Relaxed structures from a DFT study of one Y atom on free-standing monolayer 1H-MoS2 with a vacancy of one Mo and three of its S neighbours (cut from the upper face)

They can include metastable forms and reference structures, such as a clean host or a free molecule. Learned potentials proposed many of the starting structures, and made any amorphous part.

A slab (Mo26S51Y, net moment 1 μB), relaxed in r2SCAN+rVV10:
78
Lattice="14.2758 8.2421 0 -14.2758 8.2421 0 0 0 17" pbc="T T F"
S -1.607 4.65 6.822
S 9.443 7.303 6.824
S 11.088 10.079 6.814
S 1.611 4.587 6.897
S 4.73 4.559 6.948
S 7.891 4.555 6.921
S 3.166 7.346 6.945
S 6.309 7.33 6.929
S -3.197 7.351 6.929
S -0.002 7.368 6.92
S -4.781 10.066 6.945
S -1.586 10.104 6.949
S -3.169 12.791 6.899
S -4.786 4.564 6.957
S -9.602 7.303 7.035
S -6.378 7.31 6.977
S -11.135 9.965 7.004
S -7.969 10.052 6.967
S 1.583 10.112 6.967
S 4.753 10.105 6.976
S 7.927 10.099 6.957
S 6.311 12.837 7.016
S 0.075 12.898 7.005
S 3.147 12.901 7.035
S 0.057 1.719 7.094
S -1.462 15.57 7.097
Mo -1.577 2.832 8.319
Mo 11.032 8.187 8.32
Mo -0.007 5.499 8.437
Mo 9.508 5.494 8.439
Mo 4.731 2.742 8.524
Mo 1.573 2.815 8.464
Mo -6.344 5.484 8.542
Mo -3.174 5.503 8.468
Mo 3.156 5.505 8.5
Mo 6.323 5.494 8.484
Mo -7.949 8.235 8.543
Mo -4.773 8.243 8.508
Mo 4.748 8.25 8.507
Mo 7.92 8.235 8.468
Mo -1.6 8.256 8.484
Mo 1.579 8.26 8.499
Mo -6.367 10.982 8.5
Mo -3.192 10.993 8.501
Mo -0.012 11.01 8.524
Mo 3.166 11.004 8.543
Mo 6.351 10.989 8.542
Mo 9.566 10.958 8.487
Mo -1.653 13.708 8.466
Mo 4.738 13.745 8.602
Mo -11.096 8.206 8.657
Mo 1.617 13.743 8.657
Y 13.835 8.495 9.354
S -1.559 4.545 9.975
S 1.525 4.593 10.04
S 7.928 4.594 10.023
S -3.171 7.319 10.043
S -0.017 7.316 10.022
S 6.349 7.324 10.043
S 9.557 7.315 9.976
S 11.36 9.923 9.973
S -3.218 12.862 10.042
S 3.082 1.882 10.091
S -4.712 4.543 10.051
S 4.745 4.591 10.058
S -6.335 7.326 10.086
S 3.156 7.333 10.059
S 7.982 10.047 10.051
S -7.947 10.089 10.076
S -4.775 10.079 10.059
S -1.606 10.074 10.058
S 1.562 10.074 10.076
S 4.761 10.061 10.086
S 6.365 12.806 10.121
S -0.091 12.868 10.092
S -9.49 7.358 10.162
S 3.156 12.777 10.162
S 1.636 15.536 10.186

A slab (Mo26S51Y, net moment 1 μB), relaxed in r2SCAN+rVV10:
78
Lattice="14.2758 8.2421 0 -14.2758 8.2421 0 0 0 17" pbc="T T F"
S -1.618 4.67 6.807
S 9.441 7.313 6.83
S 11.071 10.08 6.808
S -4.799 4.569 6.95
S 1.6 4.595 6.888
S 4.721 4.564 6.949
S 7.882 4.561 6.921
S 6.302 7.336 6.929
S -3.211 7.363 6.923
S -0.012 7.375 6.916
S 3.156 7.354 6.94
S -4.792 10.075 6.946
S -1.598 10.11 6.945
S -3.175 12.796 6.901
S -9.613 7.313 7.033
S -6.39 7.319 6.974
S -11.14 9.977 7.003
S -7.978 10.059 6.97
S 1.569 10.12 6.962
S 4.744 10.11 6.972
S 7.916 10.103 6.955
S 6.302 12.843 7.011
S 0.069 12.904 6.999
S 3.142 12.904 7.026
S 0.045 1.748 7.063
S -1.434 15.599 7.149
Mo -1.609 2.842 8.292
Mo 11.029 8.186 8.334
Mo -0.017 5.505 8.429
Mo 9.497 5.501 8.441
Mo 4.722 2.748 8.528
Mo 1.576 2.818 8.467
Mo -6.355 5.491 8.536
Mo -3.187 5.513 8.457
Mo 3.146 5.514 8.493
Mo 6.313 5.501 8.484
Mo -7.96 8.241 8.544
Mo -4.784 8.25 8.506
Mo 7.913 8.241 8.47
Mo -1.611 8.263 8.479
Mo 1.568 8.268 8.494
Mo 4.738 8.256 8.504
Mo -6.377 10.99 8.501
Mo -3.202 10.999 8.502
Mo -0.026 11.017 8.521
Mo 3.156 11.01 8.537
Mo 6.341 10.995 8.538
Mo 9.555 10.962 8.482
Mo -1.669 13.722 8.455
Mo 4.729 13.751 8.595
Mo -11.11 8.217 8.655
Mo 1.608 13.737 8.65
Y -0.379 0.374 9.373
S -2.92 1.691 9.974
S -1.575 4.549 9.957
S -4.721 4.55 10.043
S 1.517 4.6 10.034
S 7.918 4.601 10.025
S -3.182 7.324 10.038
S -0.028 7.321 10.016
S 6.338 7.332 10.043
S 9.547 7.319 9.986
S 7.973 10.055 10.049
S -3.227 12.869 10.039
S 3.077 1.881 10.1
S 4.733 4.601 10.056
S -6.346 7.33 10.084
S 3.145 7.341 10.054
S -7.956 10.095 10.078
S -4.785 10.085 10.06
S -1.616 10.078 10.056
S 1.55 10.082 10.07
S 4.75 10.067 10.081
S 6.355 12.813 10.115
S -0.115 12.876 10.088
S -9.504 7.359 10.16
S 3.149 12.779 10.155
S 1.622 15.526 10.193

A slab (Mo26S51Y, net moment 1 μB), relaxed in r2SCAN+rVV10:
78
Lattice="14.2758 8.2421 0 -14.2758 8.2421 0 0 0 17" pbc="T T F"
Y -1.513 13.75 6.058
S 9.448 7.35 7.646
S 12.76 7.387 7.63
S -3.173 1.88 7.667
S -1.585 4.59 7.727
S 7.864 4.573 7.74
S -1.558 10.074 7.727
S -3.275 12.773 7.656
S 0.189 12.86 7.737
S -7.917 4.61 7.837
S -4.756 4.6 7.799
S 1.631 4.556 7.778
S 4.739 4.582 7.799
S -9.556 7.331 7.831
S -6.351 7.323 7.807
S -3.173 7.33 7.772
S 0.026 7.324 7.772
S 3.188 7.339 7.795
S 6.321 7.35 7.774
S -11.102 10.023 7.788
S -4.778 10.048 7.763
S -7.942 10.072 7.793
S 1.634 10.077 7.779
S 4.785 10.104 7.807
S 7.936 10.12 7.782
S 3.244 12.879 7.802
S 0.068 1.498 8.339
Mo 11.083 8.226 9.105
Mo -1.608 13.719 9.106
Mo -1.564 2.768 9.221
Mo 9.489 5.527 9.229
Mo -4.715 2.748 9.315
Mo 1.648 2.783 9.339
Mo -3.149 5.506 9.334
Mo 0.013 5.477 9.316
Mo 6.336 5.512 9.326
Mo -4.75 8.248 9.341
Mo -1.576 8.256 9.304
Mo 1.601 8.255 9.338
Mo 7.946 8.257 9.295
Mo -6.34 11.003 9.32
Mo -3.161 10.992 9.273
Mo 0.013 11.002 9.291
Mo 4.763 2.755 9.358
Mo -9.505 5.524 9.395
Mo -6.321 5.506 9.377
Mo 3.175 5.517 9.363
Mo -11.122 8.276 9.395
Mo -7.925 8.256 9.361
Mo 4.769 8.264 9.354
Mo 3.196 11.015 9.352
Mo 6.369 11.008 9.371
Mo 1.662 13.775 9.357
S -13.029 7.524 10.426
S 7.96 4.616 10.846
S 9.623 7.335 10.782
S 11.266 9.946 10.775
S -1.576 10.109 10.846
S -3.143 12.92 10.757
S -0.077 12.929 10.785
S 3.14 1.863 10.942
S -1.55 4.519 10.855
S -7.903 4.593 10.942
S -4.705 4.561 10.9
S 1.563 4.583 10.912
S 4.771 4.598 10.907
S -6.325 7.348 10.921
S -3.143 7.34 10.885
S -0.003 7.325 10.867
S 6.383 7.346 10.884
S -9.545 7.396 10.935
S 3.177 7.352 10.913
S -7.909 10.1 10.9
S -4.725 10.111 10.868
S 1.577 10.106 10.878
S 4.774 10.092 10.919
S 7.991 10.065 10.884
S 3.151 12.851 10.931

A slab (Mo26S51Y, net moment 1 μB), relaxed in r2SCAN+rVV10:
78
Lattice="14.2758 8.2421 0 -14.2758 8.2421 0 0 0 17" pbc="T T F"
S -0.001 2.028 6.768
S 12.532 7.234 6.811
S -3.237 1.871 6.879
S -1.639 4.644 6.914
S 1.643 4.625 6.922
S 9.438 7.344 6.923
S -3.186 12.748 6.927
S -4.784 4.583 7.05
S 4.766 4.559 7.005
S -3.186 7.335 7.028
S 3.195 7.343 7.027
S 6.331 7.332 7.031
S 0.012 7.356 6.987
S -11.103 9.951 6.958
S -7.923 10.035 7.035
S -4.764 10.045 7.028
S -1.568 10.077 7.003
S 1.625 10.085 7.033
S -6.361 12.799 6.994
S 0.104 12.876 6.954
S -7.935 4.581 7.121
S -9.518 7.272 7.086
S -6.345 7.302 7.078
Y -13.6 7.871 7.107
S 4.78 10.085 7.079
S 7.914 10.093 7.053
S 3.221 12.849 7.083
Mo -1.586 2.765 8.349
Mo 1.566 2.78 8.384
Mo 11.085 8.244 8.362
Mo -1.619 13.721 8.394
Mo 0.007 5.478 8.489
Mo -9.532 10.964 8.549
Mo 0.015 11.012 8.548
Mo -4.738 13.742 8.498
Mo -4.727 2.731 8.567
Mo -6.328 5.486 8.649
Mo -3.16 5.49 8.567
Mo 3.174 5.486 8.553
Mo 6.347 5.485 8.564
Mo -11.058 8.214 8.638
Mo -7.924 8.228 8.627
Mo -4.749 8.237 8.608
Mo -1.577 8.244 8.56
Mo 1.593 8.242 8.572
Mo 4.766 8.235 8.61
Mo 7.94 8.233 8.574
Mo -6.342 10.983 8.576
Mo -3.166 10.99 8.555
Mo 3.187 10.99 8.626
Mo 1.633 13.71 8.63
Mo -9.523 5.499 8.682
Mo 6.36 10.98 8.651
S 1.253 15.755 9.741
S -2.973 1.725 9.992
S -1.521 4.472 10.029
S 1.534 4.502 10.041
S 9.635 7.33 10.038
S -3.133 12.894 10.048
S 3.05 1.869 10.077
S 4.753 4.552 10.109
S -3.136 7.313 10.139
S 0.002 7.282 10.092
S 3.159 7.297 10.138
S 6.37 7.302 10.142
S -7.948 10.093 10.136
S -4.741 10.095 10.139
S -1.566 10.088 10.108
S 1.562 10.076 10.134
S -6.307 12.841 10.097
S -0.085 12.899 10.079
S -4.699 4.542 10.156
S -7.909 4.567 10.219
S -6.321 7.332 10.191
S -9.529 7.359 10.232
S 7.993 10.044 10.158
S 4.763 10.05 10.191
S 3.14 12.817 10.23

A slab (Mo26S51Y, net moment 1 μB), relaxed in r2SCAN+rVV10:
78
Lattice="14.2758 8.2421 0 -14.2758 8.2421 0 0 0 17" pbc="T T F"
Y -1.432 0.885 6.162
S -3.256 1.9 7.512
S 9.428 7.29 7.537
S -1.532 15.401 7.549
S -1.589 4.642 7.576
S 1.656 4.601 7.644
S -3.185 12.725 7.596
S 0.07 12.787 7.642
S -7.968 4.605 7.743
S -4.795 4.616 7.693
S 4.767 4.579 7.699
S -9.58 7.33 7.727
S -6.367 7.321 7.721
S -3.184 7.333 7.695
S 3.192 7.343 7.707
S 6.322 7.334 7.685
S 0.02 7.354 7.679
S -11.049 10.048 7.662
S -4.768 10.037 7.695
S -7.925 10.055 7.705
S -1.575 10.057 7.688
S 1.612 10.07 7.704
S 4.755 10.095 7.719
S 7.887 10.098 7.681
S -6.377 12.782 7.659
S 3.148 12.871 7.722
S 0.156 1.702 7.848
Mo -1.526 2.808 9.036
Mo 11.07 8.165 8.97
Mo -4.747 13.721 9.143
Mo -1.612 13.66 9.098
Mo -4.753 2.747 9.186
Mo 1.664 2.801 9.176
Mo -3.154 5.483 9.223
Mo 0.018 5.485 9.184
Mo 6.354 5.498 9.237
Mo -1.582 8.235 9.242
Mo 7.949 8.238 9.198
Mo -6.34 10.976 9.247
Mo -3.177 10.971 9.229
Mo 0.011 10.981 9.236
Mo -9.566 5.524 9.292
Mo -6.354 5.499 9.28
Mo 3.186 5.507 9.256
Mo -7.947 8.242 9.272
Mo -4.765 8.228 9.268
Mo 1.6 8.245 9.258
Mo -11.147 8.297 9.27
Mo 4.768 8.255 9.267
Mo -9.5 10.991 9.253
Mo 3.169 11.003 9.27
Mo 6.34 10.999 9.275
Mo 1.539 13.758 9.263
S 1.09 15.847 10.07
S 11.31 9.94 10.569
S -1.521 4.488 10.723
S 9.647 7.315 10.675
S -3.163 12.876 10.732
S 3.111 1.867 10.812
S -4.722 4.535 10.787
S -7.951 4.591 10.838
S 1.556 4.564 10.782
S 4.779 4.585 10.809
S -6.355 7.325 10.837
S -3.157 7.295 10.802
S 0.004 7.294 10.78
S 3.182 7.329 10.822
S 6.392 7.333 10.792
S -9.599 7.39 10.827
S -7.924 10.08 10.817
S -4.748 10.075 10.811
S -1.58 10.072 10.796
S 1.579 10.079 10.816
S 4.76 10.085 10.834
S 7.989 10.06 10.779
S -6.303 12.839 10.761
S -0.087 12.892 10.761
S 3.079 12.859 10.826

A slab (Mo26S51Y, net moment 1 μB), relaxed in r2SCAN+rVV10:
78
Lattice="14.2758 8.2421 0 -14.2758 8.2421 0 0 0 17" pbc="T T F"
S -3.179 1.848 6.81
S -1.597 4.642 6.832
S 9.436 7.3 6.808
S 1.621 4.584 6.904
S 4.735 4.562 6.947
S -3.187 7.349 6.93
S 3.169 7.346 6.947
S 6.308 7.333 6.924
S 0.006 7.368 6.924
S -4.776 10.065 6.941
S -1.577 10.104 6.95
S -6.379 12.798 6.916
S -3.166 12.791 6.889
S -7.957 4.597 7.012
S -4.776 4.569 6.956
S -9.589 7.304 7.027
S -6.369 7.312 6.973
S -11.126 9.967 7.001
S -7.964 10.057 6.963
S 1.59 10.113 6.971
S 4.757 10.108 6.975
S 7.934 10.105 6.951
S 0.079 12.892 7.003
S 3.15 12.902 7.034
S -1.481 15.56 7.062
S 0.067 1.675 7.154
Mo -1.56 2.831 8.337
Mo 11.024 8.204 8.294
Mo -0.001 5.5 8.444
Mo 9.514 5.496 8.43
Mo -4.702 2.719 8.484
Mo 4.737 2.748 8.523
Mo 1.575 2.817 8.461
Mo -6.337 5.486 8.539
Mo -3.166 5.502 8.471
Mo 3.164 5.507 8.504
Mo 6.329 5.497 8.481
Mo -7.942 8.238 8.538
Mo -4.766 8.243 8.505
Mo 7.922 8.237 8.458
Mo -1.592 8.257 8.486
Mo 1.585 8.261 8.503
Mo 4.753 8.252 8.507
Mo -6.361 10.984 8.495
Mo -3.188 10.993 8.494
Mo -0.004 11.012 8.528
Mo 3.173 11.007 8.545
Mo 6.358 10.992 8.537
Mo -1.64 13.701 8.468
Mo -9.531 5.505 8.596
Mo -11.078 8.217 8.651
Mo 1.618 13.747 8.656
Y 13.777 8.374 9.372
S -1.551 4.548 9.988
S 1.533 4.596 10.043
S 7.937 4.597 10.017
S -3.166 7.32 10.044
S -0.011 7.318 10.027
S 6.356 7.327 10.04
S 9.562 7.322 9.959
S 11.364 9.917 9.975
S 7.988 10.047 10.044
S -3.212 12.861 10.035
S 3.086 1.895 10.091
S -4.707 4.544 10.05
S -7.905 4.566 10.116
S 4.755 4.594 10.058
S -6.329 7.328 10.082
S 3.165 7.335 10.062
S -7.94 10.092 10.072
S -4.77 10.081 10.055
S -1.603 10.077 10.057
S 1.57 10.077 10.079
S 4.769 10.064 10.085
S -0.077 12.871 10.101
S -12.621 7.308 10.192
S -9.479 7.36 10.156
S 3.165 12.785 10.16

A slab (Mo26S51Y, net moment 1 μB), relaxed in r2SCAN+rVV10:
78
Lattice="14.2758 8.2421 0 -14.2758 8.2421 0 0 0 17" pbc="T T F"
S 4.697 4.542 6.845
S 7.906 4.566 6.781
S 6.32 7.332 6.811
S 9.529 7.36 6.77
S -7.995 10.043 6.843
S -4.765 10.051 6.81
S -3.14 12.817 6.771
S -3.052 1.868 6.925
S -4.754 4.552 6.893
S -6.372 7.301 6.86
S -3.161 7.298 6.864
S -0.004 7.283 6.909
S 3.135 7.314 6.862
S -1.563 10.077 6.867
S 1.564 10.089 6.894
S 4.74 10.096 6.863
S 7.947 10.093 6.865
S 6.306 12.841 6.905
S 0.084 12.902 6.924
S 2.973 1.723 7.01
S -1.536 4.503 6.96
S 1.52 4.472 6.971
S -9.639 7.329 6.965
S 3.131 12.896 6.955
S -1.26 15.754 7.249
Mo 9.521 5.499 8.318
Mo 4.725 2.73 8.434
Mo -6.349 5.485 8.439
Mo -3.176 5.486 8.449
Mo 3.158 5.49 8.434
Mo 6.327 5.485 8.352
Mo -7.942 8.233 8.429
Mo -4.767 8.236 8.392
Mo -1.595 8.243 8.429
Mo 1.575 8.245 8.441
Mo 4.747 8.238 8.393
Mo 7.923 8.229 8.374
Mo 11.059 8.211 8.363
Mo -6.362 10.98 8.351
Mo -3.189 10.991 8.375
Mo 3.164 10.99 8.447
Mo 6.34 10.983 8.426
Mo -1.637 13.715 8.369
Mo -0.009 5.478 8.512
Mo -0.017 11.013 8.453
Mo 9.531 10.963 8.453
Mo 4.737 13.741 8.505
Mo -1.57 2.781 8.617
Mo 1.585 2.764 8.65
Mo -11.088 8.243 8.641
Mo 1.619 13.723 8.609
S 7.933 4.581 9.88
S 6.344 7.302 9.923
S 9.517 7.271 9.914
Y 13.608 7.87 9.886
S -7.916 10.093 9.949
S -4.781 10.086 9.922
S -3.223 12.851 9.917
S -4.768 4.559 9.997
S 4.782 4.583 9.951
S -6.333 7.333 9.971
S -3.197 7.344 9.975
S 3.184 7.335 9.973
S -0.014 7.356 10.014
S 11.102 9.949 10.043
S 4.763 10.045 9.973
S 7.921 10.035 9.967
S -1.626 10.086 9.969
S 1.565 10.078 9.998
S 6.361 12.798 10.009
S -0.108 12.879 10.045
S 3.235 1.871 10.122
S -1.644 4.626 10.08
S 1.637 4.643 10.086
S -9.439 7.343 10.08
S 3.185 12.748 10.076
S -0.001 2.029 10.23
S 1.746 15.473 10.201

A slab (Mo26S51Y, net moment 1 μB), relaxed in r2SCAN+rVV10:
78
Lattice="14.2758 8.2421 0 -14.2758 8.2421 0 0 0 17" pbc="T T F"
S 12.618 7.308 6.807
S 9.477 7.36 6.846
S -3.167 12.784 6.841
S -3.086 1.895 6.911
S -4.757 4.593 6.944
S 7.903 4.566 6.886
S -3.167 7.335 6.94
S 6.327 7.328 6.92
S -4.771 10.064 6.917
S -1.573 10.076 6.922
S 1.601 10.076 6.944
S 4.768 10.081 6.947
S 7.939 10.092 6.93
S 0.074 12.87 6.9
S 1.549 4.548 7.014
S 4.705 4.543 6.952
S -7.939 4.597 6.984
S -1.535 4.595 6.96
S -9.565 7.322 7.043
S -6.359 7.327 6.962
S 0.009 7.318 6.976
S 3.164 7.32 6.958
S -11.367 9.917 7.026
S -7.991 10.047 6.957
S 3.21 12.862 6.966
Y -13.784 8.379 7.633
Mo 11.077 8.217 8.35
Mo -1.62 13.747 8.345
Mo 9.529 5.505 8.405
Mo -4.739 2.748 8.479
Mo 4.7 2.719 8.518
Mo -1.576 2.817 8.542
Mo -6.331 5.497 8.521
Mo -3.166 5.507 8.498
Mo 3.163 5.502 8.531
Mo 6.335 5.486 8.463
Mo -7.925 8.237 8.543
Mo 4.764 8.243 8.497
Mo 7.94 8.237 8.464
Mo -4.756 8.252 8.495
Mo -1.587 8.261 8.499
Mo 1.591 8.257 8.516
Mo -6.36 10.992 8.464
Mo -3.175 11.006 8.457
Mo 0.002 11.012 8.473
Mo 3.186 10.994 8.507
Mo 6.359 10.984 8.507
Mo 1.637 13.701 8.533
Mo -9.517 5.496 8.571
Mo -0.001 5.5 8.559
Mo 1.559 2.83 8.665
Mo -11.028 8.204 8.706
S -0.068 1.678 9.855
S 1.475 15.561 9.936
S 4.775 4.568 10.046
S 7.955 4.597 9.99
S 6.367 7.312 10.029
S 9.588 7.304 9.974
S 11.125 9.966 10
S -4.759 10.108 10.026
S -1.592 10.113 10.031
S 7.963 10.057 10.039
S -3.152 12.902 9.967
S -0.081 12.892 9.998
S -4.738 4.562 10.055
S -1.623 4.584 10.098
S -6.311 7.333 10.078
S -3.172 7.346 10.055
S 3.185 7.349 10.072
S -0.008 7.368 10.079
S -7.936 10.105 10.05
S 1.575 10.104 10.052
S 4.774 10.065 10.061
S 3.163 12.792 10.112
S 6.377 12.799 10.085
S 3.177 1.847 10.191
S 1.595 4.642 10.17
S -9.44 7.3 10.193

A slab (Mo26S51Y, net moment 1 μB), relaxed in r2SCAN+rVV10:
78
Lattice="14.2758 8.2421 0 -14.2758 8.2421 0 0 0 17" pbc="T T F"
S -3.175 1.833 6.88
S 0 1.815 6.913
S 3.183 1.84 6.891
S 1.611 4.646 6.889
S -1.605 4.658 6.877
S -9.464 7.319 6.903
S 9.439 7.303 6.878
S 12.703 7.334 6.912
S -3.218 12.767 6.889
S -0.002 12.807 6.891
S 3.205 12.778 6.903
S -7.893 4.557 6.999
S -4.749 4.556 7.008
S 4.747 4.56 7.006
S -6.329 7.311 7.015
S 6.321 7.316 7.008
S -12.739 7.354 6.967
S -3.176 7.352 7.008
S 0.003 7.384 6.989
S 3.175 7.354 7.01
S -7.953 10.068 7.01
S -4.781 10.058 7.01
S -1.576 10.093 7.006
S 1.58 10.095 7.01
S 4.779 10.067 7.015
S 7.956 10.077 7.008
S -6.394 12.79 6.989
Mo -1.531 2.825 8.35
Mo 1.555 2.812 8.373
Mo -11.084 8.188 8.384
Mo 11.064 8.155 8.35
Mo -1.657 13.731 8.373
Mo 1.642 13.747 8.384
Mo -4.691 2.708 8.538
Mo -9.526 5.5 8.495
Mo -3.154 5.494 8.537
Mo 0.002 5.497 8.48
Mo 3.156 5.497 8.54
Mo -7.943 8.226 8.548
Mo 7.941 8.226 8.537
Mo -9.57 10.957 8.543
Mo -3.183 11.002 8.54
Mo 3.18 11.007 8.549
Mo 0.002 11.051 8.543
Mo -4.76 13.733 8.48
Mo -6.325 5.478 8.568
Mo 6.325 5.481 8.562
Mo -4.76 8.24 8.576
Mo 4.76 8.244 8.576
Mo -1.585 8.266 8.562
Mo 1.587 8.269 8.564
Mo -6.368 10.976 8.564
Mo 6.369 10.98 8.568
Y -0.065 0.036 8.958
S -2.847 1.644 9.979
S 2.908 1.691 10.001
S -1.528 4.521 10.03
S 1.532 4.524 10.037
S -9.601 7.316 10.045
S 9.596 7.305 10.03
S -3.152 12.895 10.037
S 3.139 12.899 10.045
S -0.01 13.119 10.002
S -4.708 4.535 10.103
S 4.717 4.546 10.105
S -7.949 4.589 10.097
S 7.947 4.587 10.088
S -6.357 7.315 10.123
S -3.158 7.317 10.117
S 0.001 7.308 10.088
S 3.16 7.321 10.119
S 6.36 7.319 10.117
S -7.982 10.055 10.11
S -4.76 10.087 10.119
S -1.578 10.126 10.105
S 1.576 10.126 10.11
S 4.762 10.089 10.123
S 7.994 10.052 10.103

A slab (Mo26S51Y, net moment 1 μB), relaxed in r2SCAN+rVV10:
78
Lattice="14.2758 8.2421 0 -14.2758 8.2421 0 0 0 17" pbc="T T F"
S 12.56 7.266 6.759
Y 0.851 15.704 6.807
S -3.244 1.876 6.879
S -1.636 4.61 6.938
S 9.432 7.347 6.884
S -3.201 12.768 6.893
S 0.104 12.919 6.941
S -4.792 4.601 7.03
S 1.613 4.571 6.97
S 4.739 4.575 7.001
S 7.889 4.564 6.955
S -6.362 7.321 7.044
S -3.194 7.342 7.005
S -0.001 7.332 6.994
S 3.171 7.34 7.015
S 6.317 7.342 6.997
S -11.126 9.998 6.962
S -7.948 10.055 7.015
S -4.773 10.061 6.995
S -1.571 10.084 6.983
S 1.612 10.089 7.023
S 7.905 10.109 7.018
S -7.948 4.595 7.087
S -9.557 7.3 7.065
S 4.763 10.089 7.05
S 3.19 12.847 7.09
S 0.001 1.641 7.364
Mo 11.064 8.244 8.339
Mo -1.648 2.777 8.422
Mo -1.667 13.76 8.359
Mo -4.75 2.745 8.549
Mo 1.63 2.78 8.508
Mo -0.012 5.468 8.524
Mo 6.337 5.5 8.537
Mo 9.511 5.507 8.456
Mo 7.93 8.246 8.533
Mo -1.593 8.252 8.544
Mo -6.352 10.997 8.543
Mo -3.175 11.008 8.524
Mo -0.002 11.022 8.534
Mo 4.74 2.745 8.557
Mo -6.343 5.503 8.617
Mo -3.176 5.51 8.562
Mo 3.161 5.503 8.565
Mo -7.937 8.243 8.598
Mo 1.578 8.247 8.565
Mo 4.757 8.242 8.582
Mo -11.072 8.298 8.625
Mo -4.764 8.253 8.576
Mo 3.183 10.98 8.617
Mo 6.348 10.99 8.616
Mo -9.529 5.503 8.655
Mo 1.625 13.653 8.703
S 1.2 15.759 9.583
S 9.615 7.326 10.007
S 11.234 9.952 10.009
S -3.165 12.921 10.017
S -1.575 4.515 10.069
S -4.728 4.562 10.134
S 1.547 4.559 10.097
S 4.761 4.584 10.106
S 7.956 4.609 10.064
S -3.164 7.339 10.121
S -0.018 7.303 10.091
S 3.158 7.325 10.129
S 6.37 7.317 10.111
S -7.935 10.101 10.116
S -4.75 10.114 10.106
S -1.583 10.101 10.085
S 1.544 10.083 10.124
S 7.971 10.051 10.127
S -0.161 12.903 10.072
S 3.106 1.885 10.155
S -7.914 4.577 10.186
S -6.337 7.349 10.159
S -9.536 7.363 10.194
S 4.769 10.049 10.167
S 3.191 12.789 10.241
